Relaxed point defects in CdIn4P4Se (R3m)

Each is one defect in a periodic cell, named by the atoms that it adds and removes. Nearby atoms may have rearranged, and its site needn't be the most stable one. Unless it was free, the lattice is the bulk crystal's, which may come from another functional.

In in place of one P atom (Cd7In29P27Se7, charge -1, atomic moments summing to 0.6 μB), loosely relaxed in r2SCAN:
70
Lattice="-8.3894 -7.2655 0 2.0974 -10.8982 0 0 -2.4218 17.2683" pbc="T T T"
Cd -4.179 -14.562 0.011
Cd -2.151 -10.945 0.029
Cd -4.128 -7.282 0.025
Cd -0.001 -7.299 0.001
Cd -6.3 -10.78 0.058
P -6.298 -18.157 2.509
P -4.19 -14.528 2.527
P -2.119 -10.904 2.533
P -4.183 -7.26 2.528
P -0.008 -7.28 2.512
P -2.092 -3.626 2.484
P -6.297 -10.873 2.557
In -6.286 -15.744 3.335
In -0.001 -12.114 3.323
In -6.287 -8.456 3.347
In -2.097 -8.485 3.343
In -0.002 -4.863 3.306
In -4.173 -4.837 3.327
In -4.203 -12.12 3.355
P -6.291 -15.743 5.902
P -4.202 -12.115 5.923
P -0.006 -12.11 5.892
P -6.299 -8.468 5.905
P -2.12 -8.475 5.902
P -0.002 -4.877 5.869
P -4.171 -4.831 5.893
In -4.166 -16.943 6.707
In -6.292 -13.333 6.741
In -2.091 -13.324 6.745
In -4.206 -9.696 6.735
In -0.013 -9.684 6.702
In -2.087 -6.064 6.744
In -0.001 -2.463 6.666
P -0.027 -9.688 9.246
P -0.009 -2.496 9.201
P -4.182 -16.962 9.251
P -6.292 -13.329 9.31
P -2.114 -13.331 9.314
P -4.209 -9.694 9.298
P -2.085 -6.068 9.312
In -6.303 -18.24 10.002
In -4.205 -14.572 10.144
In -6.303 -10.906 10.139
In -2.099 -10.903 10.127
In -4.192 -7.276 10.127
In -2.094 -3.642 10.128
In 0.021 -7.298 10.15
In -6.277 -18.168 12.703
P -4.195 -14.545 12.727
P -0.048 -14.5 12.705
P -6.303 -10.889 12.714
P -2.224 -10.867 12.699
P -4.067 -7.277 12.698
P 0.051 -7.187 12.732
In -2.095 -15.774 13.492
In -4.256 -12.136 13.503
In -1.998 -8.466 13.501
In -0.036 -4.767 13.504
In -0.182 -12.079 13.561
In -6.122 -8.462 13.575
In -6.293 -15.642 13.729
Se -2.108 -15.759 16.126
Se -4.194 -12.105 16.136
Se -2.065 -8.474 16.131
Se -0.012 -4.813 16.136
Se -0.07 -12.147 16.206
Se -6.226 -8.514 16.224
Se -6.284 -15.652 16.333
Cd -2.096 -6.052 17.237
Cd 2.092 -13.293 17.259

In in place of one Cd atom (Cd6In29P28Se7, charge +1), relaxed in r2SCAN:
70
Lattice="-8.3894 -7.2655 0 2.0974 -10.8982 0 0 -2.4218 17.2683" pbc="T T T"
Cd -4.219 -14.495 0.016
Cd -6.254 -10.904 0.013
Cd -2.127 -10.929 0.014
Cd -4.167 -7.281 0.023
Cd -0.008 -7.227 0.019
Cd -2.134 -3.641 0.02
P -6.297 -18.161 2.483
P -4.192 -14.528 2.517
P -6.299 -10.904 2.515
P -2.109 -10.892 2.516
P -4.195 -7.259 2.521
P -0.012 -7.263 2.519
P -2.099 -3.638 2.52
In -6.29 -15.714 3.336
In -0.029 -12.128 3.335
In -6.264 -8.5 3.335
In -4.195 -12.114 3.35
In -2.098 -8.482 3.354
In 0.001 -4.851 3.352
In -4.192 -4.847 3.354
P -6.295 -15.749 5.904
P -4.199 -12.107 5.917
P 0.004 -12.1 5.904
P -6.303 -8.471 5.904
P -2.104 -8.474 5.92
P -4.193 -4.838 5.919
P -0.003 -4.845 5.918
In -4.188 -16.954 6.732
In -6.29 -13.33 6.733
In -2.091 -13.318 6.732
In -4.198 -9.691 6.735
In -0.001 -9.687 6.739
In -2.095 -6.06 6.744
In 0.002 -2.43 6.735
P -4.197 -16.953 9.308
P -6.294 -13.324 9.309
P -2.096 -13.316 9.308
P -4.197 -9.687 9.313
P -0.001 -9.682 9.315
P -2.103 -6.057 9.32
P -0.002 -2.42 9.311
In -6.288 -18.167 10.126
In -4.188 -14.535 10.123
In -6.289 -10.907 10.122
In -2.091 -10.903 10.131
In -4.198 -7.273 10.136
In 0.004 -7.266 10.138
In -2.095 -3.638 10.126
P -6.293 -18.154 12.714
P -4.192 -14.528 12.706
P -6.287 -10.9 12.711
P -2.09 -10.896 12.72
P -4.202 -7.272 12.724
P -0.002 -7.255 12.726
P -2.105 -3.634 12.714
In -2.101 -15.752 13.511
In -6.284 -15.736 13.511
In -4.181 -12.118 13.509
In 0.016 -12.119 13.494
In -6.301 -8.489 13.494
In -2.092 -8.48 13.515
In 0.004 -4.833 13.497
Se -2.111 -15.753 16.137
Se -6.308 -15.73 16.136
Se -4.186 -12.1 16.136
Se -2.105 -8.468 16.141
Se 0.014 -12.119 16.168
Se -6.321 -8.488 16.169
Se -0.003 -4.812 16.169
In 2.091 -13.317 17.237

Se in place of one P atom (Cd16In64P63Se17, charge +1), relaxed in r2SCAN:
160
Lattice="-16.7789 0 0 -8.3894 -14.5309 0 -8.3894 4.8436 17.2683" pbc="T T T"
Cd -8.39 -7.256 0
Cd -10.481 -3.637 0
Cd -6.301 -3.637 0
P -23.051 -10.891 2.502
P -18.875 -10.898 2.51
P -14.687 -10.897 2.51
P -10.511 -10.889 2.5
P -20.972 -7.267 2.509
P -16.78 -7.271 2.51
P -12.588 -7.268 2.507
P -8.39 -7.267 2.512
P -18.871 -3.656 2.502
P -14.687 -3.659 2.501
P -10.488 -3.634 2.512
P -6.291 -3.632 2.512
Se -16.78 0 2.497
P -12.567 0.013 2.502
P -8.39 0.003 2.507
P -4.214 0.017 2.5
In -16.781 -12.11 3.34
In -23.069 -8.462 3.341
In -18.878 -8.478 3.341
In -14.683 -8.477 3.34
In -10.492 -8.46 3.341
In -20.986 -4.854 3.341
In -12.572 -4.856 3.341
In -8.39 -4.844 3.337
In -10.471 -1.218 3.341
In -6.309 -1.216 3.341
In -20.961 -12.103 3.354
In -12.602 -12.1 3.354
In -25.172 -11.946 3.388
In -16.78 -4.863 3.355
In -19.023 -1.294 3.391
In -14.541 -1.297 3.39
P -25.168 -12.114 5.929
P -20.967 -12.108 5.919
P -16.777 -12.11 5.913
P -12.588 -12.106 5.919
P -23.07 -8.477 5.912
P -18.875 -8.478 5.914
P -14.68 -8.477 5.913
P -10.485 -8.476 5.912
P -20.972 -4.844 5.913
P -16.777 -4.85 5.919
P -12.582 -4.845 5.912
P -8.387 -4.844 5.909
P -18.87 -1.208 5.931
P -14.684 -1.209 5.93
P -10.486 -1.212 5.912
P -6.291 -1.211 5.912
In -25.167 -9.676 6.746
In -20.971 -9.684 6.74
In -16.777 -9.689 6.738
In -12.583 -9.682 6.74
In -23.071 -6.055 6.736
In -18.879 -6.059 6.74
In -14.676 -6.059 6.74
In -10.482 -6.054 6.736
In -20.983 -2.428 6.746
In -16.777 -2.439 6.745
In -12.572 -2.43 6.746
In -8.388 -2.425 6.736
In -18.89 1.22 6.746
In -14.667 1.218 6.744
In -10.48 1.207 6.74
In -6.296 1.208 6.741
P -25.167 -9.688 9.313
P -20.973 -9.687 9.312
P -16.778 -9.688 9.313
P -12.584 -9.687 9.313
P -23.071 -6.054 9.308
P -18.876 -6.055 9.312
P -14.68 -6.055 9.312
P -10.485 -6.054 9.309
P -20.972 -2.422 9.313
P -16.778 -2.422 9.313
P -12.583 -2.422 9.313
P -8.388 -2.423 9.308
P -18.875 1.211 9.314
P -14.681 1.21 9.312
P -10.485 1.211 9.312
P -6.292 1.211 9.313
In -27.266 -10.897 10.137
In -23.069 -10.898 10.136
In -18.875 -10.899 10.136
In -14.682 -10.899 10.136
In -25.168 -7.264 10.134
In -20.975 -7.265 10.134
In -16.779 -7.267 10.135
In -12.582 -7.265 10.134
In -23.072 -3.634 10.135
In -18.876 -3.635 10.137
In -14.68 -3.635 10.136
In -10.484 -3.634 10.134
In -20.975 -0.001 10.137
In -16.778 -0.001 10.138
In -12.581 0 10.136
In -8.389 -0.003 10.134
P -27.265 -10.898 12.712
P -23.071 -10.898 12.712
P -18.875 -10.897 12.716
P -14.682 -10.898 12.717
P -25.168 -7.264 12.711
P -20.975 -7.264 12.711
P -16.779 -7.266 12.716
P -12.582 -7.264 12.712
P -23.071 -3.633 12.711
P -18.875 -3.631 12.712
P -14.681 -3.631 12.711
P -10.486 -3.632 12.711
P -20.972 0 12.712
P -16.778 0.001 12.712
P -12.585 0.001 12.712
P -8.389 -0.002 12.712
In -27.264 -8.477 13.516
In -23.073 -8.476 13.515
In -18.88 -8.474 13.508
In -14.679 -8.474 13.508
In -25.169 -4.843 13.517
In -20.974 -4.842 13.515
In -16.779 -4.842 13.513
In -12.584 -4.842 13.515
In -23.07 -1.212 13.515
In -18.876 -1.211 13.52
In -14.682 -1.21 13.52
In -10.488 -1.212 13.515
In -20.972 2.421 13.514
In -16.779 2.421 13.52
In -12.586 2.422 13.514
In -8.39 2.418 13.509
Se -31.43 -8.458 16.145
Se -27.262 -8.471 16.138
Se -23.077 -8.47 16.137
Se -18.907 -8.456 16.145
Se -29.357 -4.84 16.138
Se -25.169 -4.843 16.139
Se -20.981 -4.839 16.137
Se -16.778 -4.833 16.137
Se -27.265 -1.216 16.137
Se -23.074 -1.217 16.138
Se -18.878 -1.21 16.141
Se -14.68 -1.21 16.141
Se -25.17 2.389 16.146
Se -20.967 2.418 16.138
Se -16.78 2.424 16.141
Se -12.593 2.419 16.137
Cd -16.78 -9.686 17.081
Cd -27.263 -6.053 17.266
Cd -23.077 -6.052 17.266
Cd -18.876 -6.023 17.254
Cd -14.682 -6.026 17.256
Cd -25.171 -2.427 17.266
Cd -20.974 -2.42 17.263
Cd -12.587 -2.421 17.264
Cd -23.049 1.197 17.255
Cd -10.514 1.197 17.256
Cd -20.951 4.828 17.256
Cd -16.781 4.841 17.263
Cd -12.61 4.829 17.254

Si in place of one P atom (Cd7In28P27Se7Si, charge +1), loosely relaxed in r2SCAN:
70
Lattice="-8.3894 -7.2655 0 2.0974 -10.8982 0 0 -2.4218 17.2683" pbc="T T T"
P -2.087 -10.787 2.429
P -6.298 -18.119 2.487
P -4.142 -14.428 2.477
P -6.304 -10.777 2.495
P -4.186 -7.183 2.509
P -0.037 -7.137 2.524
P -2.138 -3.514 2.493
In -6.283 -15.649 2.85
In -4.18 -11.977 3.239
In -0.042 -12.003 3.343
In -2.102 -8.419 3.339
In -0.022 -4.69 3.286
In -6.263 -8.368 3.365
In -4.17 -4.792 3.361
P -4.083 -11.86 5.805
P -0.122 -4.59 5.846
P -0.012 -11.854 5.915
P -6.333 -8.253 5.934
P -2.072 -8.307 5.906
P -4.194 -4.689 5.931
In -6.288 -12.791 6.442
In -4.179 -9.472 6.729
In -0.051 -2.204 6.746
In -2.067 -13.175 6.772
In -2.106 -5.935 6.791
In -4.137 -16.768 6.934
In -0.063 -9.501 6.948
P -6.303 -15.228 7.015
Si -6.289 -13.937 9.013
P -2.087 -13.447 9.323
P -4.189 -9.831 9.268
P -2.106 -6.171 9.345
P -0.001 -2.522 9.28
P -4.119 -17.136 9.447
P -0.076 -9.873 9.455
In -6.299 -11.211 9.78
In -2.081 -3.743 10.137
In -6.279 -18.284 10.172
In -4.129 -14.707 10.19
In -2.154 -11.077 10.2
In -4.143 -7.458 10.203
In -0.046 -7.438 10.206
P -6.295 -11.085 12.476
P -6.291 -18.28 12.735
P -4.176 -14.643 12.745
P -2.097 -3.73 12.71
P -2.125 -11.007 12.763
P -4.172 -7.401 12.758
P -0.004 -7.386 12.763
In -6.286 -8.671 13.402
In -6.271 -15.86 13.527
In -2.079 -15.866 13.515
In -4.234 -12.219 13.495
In -0.005 -12.217 13.515
In 0.024 -4.944 13.461
In -2.08 -8.601 13.577
Se -2.088 -15.728 16.132
Se -4.233 -12.092 16.116
Se 0.018 -12.09 16.142
Se -6.295 -8.52 16.063
Se 0.007 -4.851 16.094
Se -6.281 -15.748 16.162
Se -2.118 -8.468 16.195
Cd -4.161 -16.988 17.19
Cd -6.302 -13.307 17.243
Cd -2.107 -13.277 17.181
Cd -8.377 -9.71 17.21
Cd -0.011 -9.665 17.249
Cd -2.091 -6.017 17.245
Cd -4.231 -9.685 17.261

Si in place of one P atom (Cd16In64P63Se16Si, charge -1), relaxed in r2SCAN:
160
Lattice="-16.7789 0 0 -8.3894 -14.5309 0 -8.3894 4.8436 17.2683" pbc="T T T"
Cd -16.782 -14.518 0.024
Cd -18.878 -10.894 0.006
Cd -14.689 -10.899 0.007
Cd -20.966 -7.271 0.023
Cd -16.779 -7.268 0.007
Cd -12.597 -7.273 0.023
P -23.072 -10.896 2.51
P -18.874 -10.896 2.518
P -14.686 -10.897 2.518
P -10.489 -10.898 2.51
P -20.967 -7.269 2.535
P -16.779 -7.27 2.519
P -12.592 -7.271 2.535
P -8.391 -7.267 2.514
P -18.878 -3.634 2.51
P -14.681 -3.633 2.51
P -10.488 -3.633 2.514
P -6.293 -3.633 2.515
P -16.78 0 2.51
P -12.584 0.001 2.51
P -8.391 0.008 2.536
P -4.197 -0.001 2.51
In -25.17 -12.108 3.336
In -20.974 -12.108 3.332
In -12.588 -12.109 3.333
In -23.075 -8.476 3.342
In -10.486 -8.477 3.343
In -20.977 -4.842 3.342
In -16.78 -4.846 3.332
In -12.584 -4.843 3.342
In -8.391 -4.845 3.34
In -18.879 -1.212 3.336
In -14.682 -1.212 3.336
In -10.49 -1.214 3.342
In -6.293 -1.214 3.343
In -16.781 -12.105 3.354
In -18.874 -8.479 3.354
In -14.686 -8.48 3.354
P -25.167 -12.107 5.909
P -20.967 -12.105 5.903
P -16.779 -12.107 5.926
P -12.588 -12.106 5.904
P -23.069 -8.476 5.918
P -18.873 -8.477 5.926
P -14.682 -8.477 5.927
P -10.485 -8.477 5.919
P -20.972 -4.842 5.918
P -16.778 -4.85 5.903
P -12.583 -4.843 5.918
P -8.388 -4.844 5.917
P -18.877 -1.211 5.908
P -14.68 -1.211 5.908
P -10.488 -1.212 5.918
P -6.291 -1.211 5.919
In -25.166 -9.689 6.745
In -20.972 -9.69 6.742
In -12.582 -9.69 6.742
In -23.07 -6.055 6.741
In -18.874 -6.053 6.742
In -14.682 -6.053 6.743
In -10.486 -6.055 6.741
In -20.971 -2.421 6.744
In -16.779 -2.43 6.73
In -12.587 -2.422 6.745
In -8.39 -2.423 6.741
In -18.881 1.215 6.731
In -14.674 1.214 6.732
In -10.489 1.21 6.741
In -6.289 1.211 6.742
In -16.778 -9.688 6.752
P -25.166 -9.69 9.317
P -20.974 -9.69 9.314
P -16.778 -9.687 9.322
P -12.579 -9.689 9.314
P -23.07 -6.052 9.315
P -14.684 -6.051 9.315
P -10.486 -6.056 9.315
P -18.876 -6.05 9.314
P -20.972 -2.417 9.317
P -16.782 -2.422 9.285
P -12.589 -2.422 9.318
P -8.391 -2.421 9.315
P -18.877 1.212 9.287
P -14.68 1.212 9.288
P -10.49 1.209 9.313
P -6.289 1.212 9.314
In -27.263 -10.911 10.15
In -23.07 -10.912 10.15
In -18.877 -10.901 10.141
In -14.678 -10.898 10.142
In -25.167 -7.27 10.14
In -20.971 -7.268 10.136
In -16.781 -7.263 10.141
In -12.589 -7.267 10.137
In -23.068 -3.629 10.14
In -18.868 -3.625 10.149
In -14.697 -3.625 10.149
In -10.493 -3.632 10.139
In -20.962 0.009 10.149
In -12.597 0.004 10.148
In -8.389 0.004 10.136
In -16.779 0 10.171
P -27.258 -10.877 12.724
P -23.067 -10.878 12.724
P -18.878 -10.9 12.717
P -14.675 -10.9 12.718
P -25.169 -7.264 12.717
P -20.971 -7.269 12.712
P -16.779 -7.26 12.718
P -12.588 -7.266 12.712
P -23.074 -3.633 12.717
P -18.899 -3.642 12.724
P -14.666 -3.641 12.724
P -10.487 -3.633 12.716
P -20.992 -0.01 12.724
Si -16.781 -0.001 12.72
P -12.566 -0.014 12.722
P -8.388 0.003 12.712
In -27.274 -8.472 13.518
In -23.064 -8.474 13.519
In -18.874 -8.479 13.518
In -14.684 -8.477 13.517
In -20.977 -4.854 13.518
In -12.589 -4.851 13.518
In -25.17 -4.844 13.516
In -16.783 -4.827 13.512
In -23.077 -1.206 13.519
In -18.858 -1.2 13.522
In -14.703 -1.199 13.524
In -10.479 -1.208 13.519
In -20.955 2.417 13.511
In -16.773 2.397 13.526
In -12.594 2.409 13.511
In -8.387 2.424 13.518
Se -31.46 -8.472 16.143
Se -27.265 -8.466 16.146
Se -23.074 -8.47 16.146
Se -18.881 -8.476 16.143
Se -29.36 -4.843 16.145
Se -25.17 -4.842 16.141
Se -20.984 -4.846 16.146
Se -16.784 -4.835 16.141
Se -27.261 -1.215 16.146
Se -23.076 -1.212 16.146
Se -25.168 2.421 16.143
Se -20.966 2.422 16.14
Se -12.591 2.415 16.141
Se -18.911 -1.228 16.171
Se -14.654 -1.229 16.172
Se -16.779 2.46 16.173
Cd -18.879 -6.05 17.264
Cd -14.689 -6.046 17.263
Cd -16.784 -2.402 17.262
Cd -23.062 1.212 17.264
Cd -18.86 1.2 17.261
Cd -14.702 1.199 17.262
Cd -10.495 1.209 17.264
Cd -20.971 4.84 17.264
Cd -12.592 4.833 17.263
Cd -8.391 4.844 17.265

One interstitial Si atom (Cd7In28P28Se7Si, charge +2), relaxed in r2SCAN:
71
Lattice="-8.3894 -7.2655 0 2.0974 -10.8982 0 0 -2.4218 17.2683" pbc="T T T"
P -6.236 -18.135 2.449
P -4.242 -14.497 2.473
P -6.237 -10.884 2.477
P -2.129 -10.85 2.468
P -4.211 -7.308 2.465
P -0.01 -7.315 2.466
P -2.1 -3.627 2.632
In 0.015 -11.928 3.214
In -4.34 -4.929 3.228
In 0.154 -4.934 3.231
In -6.294 -15.748 3.314
In -4.159 -12.111 3.337
In -6.296 -8.497 3.33
In -2.109 -8.455 3.338
Si -2.112 -3.612 4.998
P 0.017 -12.226 5.848
P -6.32 -15.767 5.882
P -4.25 -12.088 5.903
P -2.105 -8.53 5.903
P -6.228 -8.422 5.894
P -4.088 -4.765 5.877
P -0.109 -4.766 5.866
In -6.314 -13.341 6.742
In -4.207 -16.903 6.752
In -4.197 -9.689 6.787
In 0.003 -9.718 6.761
In 0.143 -2.342 6.847
In -2.211 -13.236 6.864
In -2.097 -6.188 6.856
P -4.181 -16.934 9.309
P -6.309 -13.322 9.308
P -4.203 -9.687 9.341
P 0.001 -9.707 9.32
P -2.107 -13.304 9.386
P -2.096 -6.062 9.374
P 0.014 -2.414 9.37
In -6.271 -18.147 10.16
In -4.21 -14.533 10.17
In -6.28 -10.921 10.177
In -2.098 -10.877 10.192
In -4.203 -7.275 10.174
In 0.014 -7.291 10.166
In -2.091 -3.634 10.161
P -6.286 -18.158 12.72
P -4.197 -14.535 12.735
P -6.299 -10.907 12.738
P -2.097 -10.885 12.748
P -4.195 -7.263 12.736
P -0.001 -7.275 12.733
P -2.098 -3.636 12.729
In -6.287 -15.751 13.527
In -2.092 -15.747 13.533
In -4.189 -12.117 13.511
In 0.011 -12.114 13.505
In -6.287 -8.486 13.511
In -2.095 -8.472 13.546
In -0.002 -4.86 13.529
Se -6.304 -15.739 16.141
Se -4.2 -12.111 16.124
Se -0.002 -12.121 16.123
Se -6.285 -8.467 16.128
Se -2.095 -15.74 16.168
Se -2.1 -8.471 16.177
Se -0.002 -4.85 16.162
Cd -4.212 -16.953 17.219
Cd -6.278 -13.323 17.224
Cd -2.108 -13.304 17.217
Cd -8.379 -9.673 17.198
Cd -4.209 -9.704 17.215
Cd 0.007 -9.715 17.213
Cd -2.097 -6.051 17.244

Si in place of one Cd atom (Cd6In28P28Se7Si, charge +2), loosely relaxed in r2SCAN:
70
Lattice="-8.3894 -7.2655 0 2.0974 -10.8982 0 0 -2.4218 17.2683" pbc="T T T"
Cd -4.283 -14.486 0.036
Cd -2.115 -10.994 0.034
Cd -6.192 -10.859 0.029
Cd -4.152 -7.286 0.046
Cd 0.009 -7.219 0.039
Cd -2.151 -3.632 0.047
P -6.297 -18.161 2.18
P -4.19 -14.526 2.525
P -6.304 -10.913 2.518
P -2.122 -10.888 2.523
P -0.025 -7.265 2.527
P -4.188 -7.243 2.532
P -2.093 -3.642 2.534
In -6.295 -15.719 3.277
In -0.028 -12.117 3.277
In -6.266 -8.496 3.274
In -4.203 -12.115 3.368
In -2.105 -8.483 3.374
In 0 -4.855 3.373
In -4.191 -4.838 3.375
P -6.299 -15.775 5.855
P -4.204 -12.11 5.923
P 0.027 -12.082 5.855
P -6.321 -8.461 5.854
P -2.111 -8.474 5.932
P -0.008 -4.852 5.93
P -4.191 -4.831 5.931
In -4.191 -16.957 6.72
In -6.293 -13.354 6.712
In -2.072 -13.3 6.71
In -4.216 -9.687 6.723
In -0.002 -9.685 6.74
In 0.003 -2.428 6.721
In -2.102 -6.063 6.763
P -4.199 -16.958 9.299
P -6.294 -13.335 9.297
P -2.082 -13.305 9.295
P -4.198 -9.691 9.313
P 0.005 -9.67 9.323
P -2.115 -6.061 9.345
P 0 -2.418 9.304
In -6.288 -18.168 10.121
In -4.177 -14.534 10.095
In -6.29 -10.916 10.101
In -2.078 -10.901 10.135
In -4.214 -7.286 10.15
In -2.092 -3.636 10.119
In 0.003 -7.251 10.151
P -6.294 -18.143 12.728
P -4.188 -14.525 12.685
P -6.277 -10.911 12.711
P -2.062 -10.9 12.748
P -2.116 -3.641 12.727
P -4.226 -7.296 12.761
P -0.008 -7.226 12.762
In -2.117 -15.765 13.505
In -6.281 -15.715 13.499
In -4.163 -12.123 13.498
In 0.046 -12.138 13.507
In -6.336 -8.515 13.503
In -2.092 -8.48 13.521
In 0.005 -4.795 13.507
Se -2.144 -15.808 16.134
Se -6.331 -15.68 16.129
Se -4.119 -12.086 16.13
Se -2.095 -8.46 16.152
Se 0.196 -12.239 16.297
Se -6.512 -8.601 16.294
Se 0.002 -4.598 16.296
Si -0.004 -2.424 17.179

Zn in place of one In atom (Cd7In27P28Se7Zn, charge -1), relaxed in r2SCAN:
70
Lattice="-8.3894 -7.2655 0 2.0974 -10.8982 0 0 -2.4218 17.2683" pbc="T T T"
P -6.298 -18.159 2.507
P -4.202 -14.523 2.488
P -6.297 -10.9 2.487
P -2.102 -10.894 2.507
P -4.2 -7.261 2.506
P 0.002 -7.257 2.488
P -2.1 -3.628 2.505
In -6.289 -15.74 3.33
In -4.197 -12.113 3.331
In 0 -12.112 3.337
In -6.292 -8.486 3.325
In -2.089 -8.474 3.324
In -4.196 -4.842 3.326
In 0.005 -4.847 3.334
P -6.294 -15.737 5.911
P -4.199 -12.106 5.912
P -0.007 -12.107 5.918
P -6.297 -8.474 5.908
P -2.096 -8.471 5.907
P -4.196 -4.841 5.91
P -0.002 -4.836 5.916
In -4.192 -16.955 6.748
In -4.19 -9.688 6.743
In -6.29 -13.323 6.754
In -2.1 -13.327 6.757
In 0.004 -9.689 6.752
In -2.091 -6.058 6.754
In 0.002 -2.419 6.757
P -4.199 -16.951 9.319
P -6.299 -13.321 9.323
P -2.115 -13.326 9.332
P -4.197 -9.685 9.317
P 0 -9.685 9.321
P -2.087 -6.055 9.329
P -0.004 -2.403 9.331
In -6.288 -18.152 10.205
In -4.208 -14.542 10.204
In -6.294 -10.903 10.154
In -2.091 -10.903 10.157
In -4.191 -7.264 10.156
In 0.012 -7.278 10.206
In -2.095 -3.633 10.158
P -6.305 -10.882 12.727
P -2.107 -10.912 12.73
P -4.181 -7.256 12.728
P -2.098 -3.63 12.731
P -6.291 -18.026 12.764
P -4.319 -14.592 12.764
P 0.116 -7.339 12.765
Zn -6.285 -15.752 13.481
In -2.147 -15.714 13.504
In -4.209 -12.163 13.506
In 0.055 -12.084 13.503
In -2.044 -8.468 13.505
In -6.324 -8.442 13.503
In 0.004 -4.909 13.502
Se -6.296 -15.742 15.988
Se -2.106 -15.744 16.143
Se -4.211 -12.11 16.144
Se -0.007 -12.099 16.143
Se -6.295 -8.464 16.142
Se -2.096 -8.48 16.143
Se 0.004 -4.842 16.141
Cd -4.266 -16.911 17.225
Cd -6.299 -13.403 17.225
Cd 0.066 -9.647 17.226
Cd -2.096 -6.054 17.25
Cd -2.105 -13.321 17.251
Cd 2.093 -13.316 17.252
Cd -4.2 -9.686 17.252

Zn in place of one In atom (Cd7In27P28Se7Zn, charge +1), loosely relaxed in r2SCAN:
70
Lattice="-8.3894 -7.2655 0 2.0974 -10.8982 0 0 -2.4218 17.2683" pbc="T T T"
Cd -6.292 -18.153 0.003
Cd -2.104 -10.915 0.003
P -6.3 -18.135 2.524
P -4.202 -14.522 2.497
P -6.303 -10.895 2.509
P -2.12 -10.903 2.526
P -4.202 -7.256 2.502
P -0.007 -7.26 2.507
P -2.087 -3.63 2.52
In -6.302 -15.703 3.408
In -4.228 -12.108 3.409
In -0.013 -12.094 3.362
In -6.306 -8.463 3.358
In -2.111 -8.465 3.359
In -4.207 -4.823 3.354
In -0.004 -4.84 3.412
P 0.009 -12.086 5.922
P -6.307 -8.453 5.919
P -2.106 -8.478 5.92
P -4.171 -4.82 5.915
P -6.277 -15.58 5.958
P -4.318 -12.169 5.963
P 0.128 -4.914 5.961
In -4.219 -16.888 6.748
In -2.144 -13.266 6.747
In -2.056 -6.018 6.749
Zn -6.302 -13.296 6.777
In -4.222 -9.707 6.757
In 0.037 -9.628 6.751
In -0.007 -2.46 6.751
P -6.281 -13.306 9.166
P -4.187 -16.931 9.313
P -2.091 -13.301 9.313
P -4.195 -9.677 9.32
P 0.014 -9.661 9.316
P -2.086 -6.041 9.315
P 0.012 -2.412 9.317
In -6.283 -18.15 10.146
In -4.227 -14.486 10.119
In -6.289 -10.937 10.125
In -2.088 -10.88 10.147
In -4.19 -7.25 10.143
In 0.049 -7.22 10.122
In -2.093 -3.618 10.148
P -6.287 -18.154 12.721
P -4.194 -14.515 12.7
P -6.289 -10.896 12.704
P -2.091 -10.885 12.721
P -4.191 -7.255 12.716
P 0.013 -7.246 12.703
P -2.094 -3.622 12.721
In -6.283 -15.732 13.516
In -2.097 -15.734 13.515
In -4.189 -12.104 13.522
In 0.007 -12.105 13.528
In -6.284 -8.48 13.512
In -2.081 -8.464 13.511
In 0.008 -4.837 13.528
Se -6.295 -15.741 16.14
Se -2.095 -15.746 16.144
Se -4.195 -12.11 16.148
Se -6.293 -8.48 16.139
Se -2.092 -8.469 16.139
Se -0.011 -12.111 16.155
Se 0.001 -4.831 16.154
Cd -4.195 -16.959 17.248
Cd -4.188 -9.689 17.25
Cd -6.293 -13.327 17.258
Cd 0.001 -9.691 17.258
Cd -2.088 -6.059 17.266

Zn in place of one In atom (Cd7In27P28Se7Zn, atomic moments summing to 0.6 μB), loosely relaxed in r2SCAN:
70
Lattice="-8.3894 -7.2655 0 2.0974 -10.8982 0 0 -2.4218 17.2683" pbc="T T T"
Cd -6.296 -10.903 0
Cd -2.108 -10.913 0.008
Cd 2.095 -10.888 0.009
Cd -2.091 -3.637 0.005
P -6.298 -18.142 2.527
P -4.2 -14.527 2.507
P -6.3 -10.9 2.515
P -2.117 -10.909 2.528
P -4.199 -7.261 2.507
P -0.005 -7.266 2.512
P -2.085 -3.637 2.524
In -6.296 -15.718 3.406
In -4.218 -12.117 3.408
In -0.005 -12.106 3.358
In -6.3 -8.474 3.354
In -2.103 -8.478 3.355
In 0.005 -4.852 3.408
In -4.199 -4.835 3.354
P 0.007 -12.101 5.922
P -6.303 -8.464 5.918
P -2.106 -8.492 5.921
P -4.175 -4.832 5.919
P -6.282 -15.595 5.96
P -4.322 -12.18 5.964
P 0.122 -4.921 5.961
In -4.221 -16.91 6.733
In -2.142 -13.283 6.732
In -4.215 -9.73 6.74
In 0.045 -9.649 6.737
In -2.052 -6.039 6.734
In 0 -2.476 6.735
Zn -6.296 -13.318 6.754
P -6.288 -13.319 9.16
P -4.191 -16.943 9.308
P -2.097 -13.317 9.309
P -4.199 -9.69 9.313
P 0.008 -9.679 9.311
P -2.089 -6.057 9.309
P 0.007 -2.427 9.311
In -6.283 -18.168 10.128
In -4.23 -14.504 10.105
In -6.288 -10.954 10.107
In -2.09 -10.898 10.131
In -4.19 -7.267 10.126
In 0.051 -7.24 10.106
In -2.094 -3.636 10.13
P -6.292 -18.164 12.711
P -4.197 -14.526 12.695
P -6.292 -10.904 12.696
P -2.095 -10.894 12.713
P -4.194 -7.265 12.707
P 0.011 -7.258 12.695
P -2.097 -3.632 12.713
In -6.284 -15.744 13.513
In -2.097 -15.745 13.509
In -4.191 -12.114 13.515
In 0.006 -12.115 13.521
In -6.286 -8.489 13.506
In -2.083 -8.474 13.504
In 0.007 -4.848 13.521
Se -6.296 -15.742 16.139
Se -2.097 -15.747 16.139
Se -4.198 -12.111 16.142
Se -0.012 -12.113 16.149
Se -6.296 -8.479 16.135
Se -2.095 -8.471 16.134
Se -0.001 -4.833 16.148
Cd -4.196 -16.957 17.261
Cd -4.192 -9.687 17.257
Cd -0.002 -9.69 17.266
